Relaxed surfaces of BiV3O9 (C2221)

Miller indices refer to the conventional cell with roughly a = 9.1 Å, b = 12.0 Å, c = 7.7 Å. A slab's termination, or an adsorbate's site, needn't be the most stable one. Unless it was free, the lattice is the bulk crystal's, which may come from another functional.

A (110) slab (4 Bi, 36 O and 12 V atoms), relaxed in r2SCAN with the first 22 atoms held:
52
Lattice="7.4107 0 0 0 7.5213 0 0 0 27.0933" pbc="T T F"
O 3.481 5.641 10.888
V 2.879 4.001 11.032
V 3.184 7.281 11.43
O 4.326 3.206 11.674
V 6.007 3.761 11.709
O 1.661 3.936 12.111
O 4.549 0.275 12.267
O 6.827 2.419 12.28
O 1.822 7.346 12.322
O 6.342 5.102 12.65
Bi 6.736 0 12.664
O 1.069 1.341 14.443
Bi 0.674 3.761 14.43
O 5.589 3.586 14.771
O 2.862 4.036 14.826
O 0.584 6.18 14.814
O 5.75 0.175 14.982
V 1.404 0 15.385
O 3.085 6.966 15.419
V 4.227 3.52 15.663
V 4.531 0.24 16.062
O 3.93 1.88 16.206
O 3.051 1.15 7.209
Bi 2.637 3.828 7.423
O 0.312 4.143 7.498
O 4.941 3.899 7.684
O 2.763 5.924 7.705
O 0.413 7.086 8.001
V 3.354 7.444 8.225
O 5.077 7.143 8.282
V 6.426 3.615 8.399
O 6.637 1.924 8.646
V 6.657 0.167 8.889
O 2.404 3.452 9.482
O 2.934 0.538 9.86
O 6.436 4.241 10.066
O 6.889 7.298 10.523
O 0.522 3.538 16.57
O 0.975 0.48 17.028
O 4.477 4.298 17.233
O 5.007 7.213 17.611
V 0.754 3.927 18.205
O 0.774 5.685 18.447
V 0.984 7.376 18.694
O 2.334 3.383 18.811
V 4.057 3.683 18.868
O 6.998 3.325 19.093
O 2.47 0.138 19.409
O 4.648 2.163 19.388
O 7.099 0.382 19.595
Bi 4.773 0.068 19.67
O 4.36 4.91 19.885

A (010) slab (4 Bi, 36 O and 12 V atoms), relaxed in r2SCAN with the first 30 atoms held:
52
Lattice="7.5213 0 0 0 8.9968 0 0 0 27.8456" pbc="T T F"
V 0 2.186 10.978
Bi 3.761 3.387 10.978
Bi 0 5.61 10.978
V 3.761 6.811 10.978
O 6.18 3.137 11.283
O 5.102 5.86 11.283
O 0.555 1.138 12.293
O 3.206 7.859 12.293
O 5.641 0 12.487
O 3.486 1.744 12.475
O 0.275 7.252 12.475
V 4.001 0.251 13.052
V 7.281 8.746 13.052
O 0.175 4.366 13.169
O 3.586 4.631 13.169
O 3.936 0.132 14.676
O 7.346 8.864 14.676
V 0.24 4.248 14.793
V 3.52 4.749 14.793
O 7.246 2.754 15.37
O 1.88 4.498 15.359
O 4.036 6.243 15.37
O 4.316 3.36 15.553
O 6.966 5.636 15.553
O 2.419 1.361 16.562
O 1.341 7.635 16.562
Bi 0 1.111 16.867
V 3.761 2.313 16.867
V 0 6.684 16.867
Bi 3.761 7.886 16.867
O 4.254 0.336 7.302
O 7.028 8.661 7.302
O 1.88 0 8.595
V 3.605 0.323 8.732
V 0.156 8.673 8.732
O 3.907 1.826 9.525
O 7.375 7.17 9.525
O 7.082 1.117 9.687
O 4.2 7.88 9.687
O 1.283 3.201 10.597
O 2.477 5.795 10.597
O 5.044 1.297 17.249
O 6.238 7.7 17.249
O 3.322 3.381 18.159
O 0.439 5.615 18.159
O 0.146 2.672 18.32
O 3.615 6.325 18.32
V 7.365 4.175 19.113
V 3.917 4.822 19.113
O 5.641 4.498 19.251
O 0.493 4.162 20.543
O 3.268 4.834 20.543

A (130) slab (6 Bi, 54 O and 18 V atoms), relaxed in r2SCAN with the first 46 atoms held:
78
Lattice="7.5213 0 0 0 14.7242 0 0 0 28.6417" pbc="T T F"
O 0.555 13.937 11.472
V 3.761 10.366 11.597
O 2.419 9.371 11.697
Bi 0 9.264 12.077
O 5.641 12.972 12.105
V 3.52 3.523 12.319
O 4.036 5.123 12.251
O 5.102 9.616 12.257
O 3.206 11.852 12.383
V 0.24 3.063 12.52
V 4.001 13.428 12.523
O 6.966 4.64 12.661
V 7.281 12.968 12.724
O 1.341 6.876 12.786
O 0.275 11.369 12.792
O 1.88 3.519 12.938
Bi 3.761 7.227 12.966
O 6.18 7.12 13.346
V 0 6.126 13.447
O 7.246 1.925 13.646
O 4.316 2.554 13.571
O 3.936 13.969 14.059
O 7.346 13.726 14.165
O 3.586 9.244 14.477
O 0.175 9.001 14.583
O 3.486 6.321 14.995
O 0.555 5.692 15.071
V 3.761 2.12 15.195
O 2.419 1.126 15.296
Bi 0 1.018 15.676
O 5.641 4.726 15.704
O 4.036 11.601 15.849
O 5.102 1.37 15.855
V 3.52 10.002 15.918
O 3.206 3.606 15.981
V 4.001 5.182 16.122
V 0.24 9.542 16.118
V 7.281 4.723 16.322
O 6.966 11.118 16.259
O 0.275 3.123 16.391
O 1.341 13.354 16.385
O 1.88 9.998 16.536
Bi 3.761 13.706 16.565
O 6.18 13.599 16.944
V 0 12.604 17.045
O 4.316 9.032 17.169
O 4.182 11.232 7.198
O 6.925 10.529 7.483
O 1.801 11.292 8.524
V 3.513 11.693 8.544
V 0.072 11.082 8.794
O 3.778 13.367 8.802
O 1.072 0.262 9.031
O 6.986 12.738 9.167
Bi 3.784 0.643 9.502
O 5.907 0.483 9.798
V 7.376 14.304 9.845
O 4.171 10.743 9.963
O 7.309 9.973 10.098
O 3.671 2.793 10.873
O 0.154 2.481 11.043
O 3.442 14.629 11.459
O 7.202 8.341 17.182
O 3.915 5.765 17.599
O 7.431 5.453 17.769
O 3.549 12.997 18.544
O 0.41 12.227 18.678
O 2.146 7.762 18.844
V 3.615 8.666 18.797
Bi 0.023 7.603 19.14
O 3.225 10.232 19.475
O 4.833 7.984 19.61
O 0.017 9.603 19.84
V 3.832 11.888 19.848
V 7.273 11.277 20.098
O 5.562 11.678 20.118
O 3.164 12.441 21.159
O 0.421 11.738 21.444
